Relaxed crystal structures

KLaSn (Pnma), relaxed in r2SCAN:
{"group": "Pnma", "cell": {"a": 9.107, "b": 5.525, "c": 9.351}, "sites": [["K", "4c", 0.0122, 0.25, 0.6751], ["La", "4c", 0.1571, 0.25, 0.0878], ["Sn", "4c", 0.3016, 0.25, 0.4054]]}

CsLaSn (Pnma), relaxed in r2SCAN:
{"group": "Pnma", "cell": {"a": 10.015, "b": 5.698, "c": 8.951}, "sites": [["Cs", "4c", -0.0042, 0.25, 0.6463], ["La", "4c", 0.1484, 0.25, 0.0774], ["Sn", "4c", 0.3256, 0.25, 0.3887]]}
